Relaxed structures from a DFT study of the 180° domain wall on (010) in polar orthorhombic (Pca21) ZrO2

They can include metastable forms and reference structures, such as a clean host or a free molecule. Learned potentials proposed many of the starting structures, and made any amorphous part.

The unit cell (ZrO2), relaxed in r2SCAN+rVV10:
{"group": "Pca2_1", "cell": {"a": 5.271, "b": 4.909, "c": 5.136}, "sites": [["O", "4a", 0.128, 0.5766, 0.6284], ["O", "4a", 0.2364, 0.0452, 0.2512], ["Zr", "4a", 0.0334, 0.7701, 0.0004]]}

The unit cell (ZrO2), relaxed in LDA:
{"group": "Pca2_1", "cell": {"a": 5.213, "b": 4.865, "c": 5.085}, "sites": [["O", "4a", 0.128, 0.5774, 0.6296], ["O", "4a", 0.2377, 0.0464, 0.2497], ["Zr", "4a", 0.0341, 0.7707, 0.0007]]}

The unit cell (ZrO2), relaxed in HSE06:
{"group": "Pca2_1", "cell": {"a": 5.267, "b": 4.905, "c": 5.136}, "sites": [["O", "4a", 0.1315, 0.5719, 0.6336], ["O", "4a", 0.233, 0.0416, 0.2488], ["Zr", "4a", 0.0333, 0.769, 0.9976]]}

The unit cell (ZrO2), relaxed in r2SCAN:
{"group": "Pca2_1", "cell": {"a": 5.286, "b": 4.92, "c": 5.15}, "sites": [["O", "4a", 0.1298, 0.574, 0.6309], ["O", "4a", 0.2342, 0.0434, 0.2499], ["Zr", "4a", 0.0332, 0.7695, 0.9992]]}

The unit cell (ZrO2), relaxed in PBEsol:
{"group": "Pca2_1", "cell": {"a": 5.256, "b": 4.899, "c": 5.125}, "sites": [["O", "4a", 0.1288, 0.5759, 0.6301], ["O", "4a", 0.236, 0.0452, 0.2496], ["Zr", "4a", 0.0339, 0.7702, 0.0003]]}
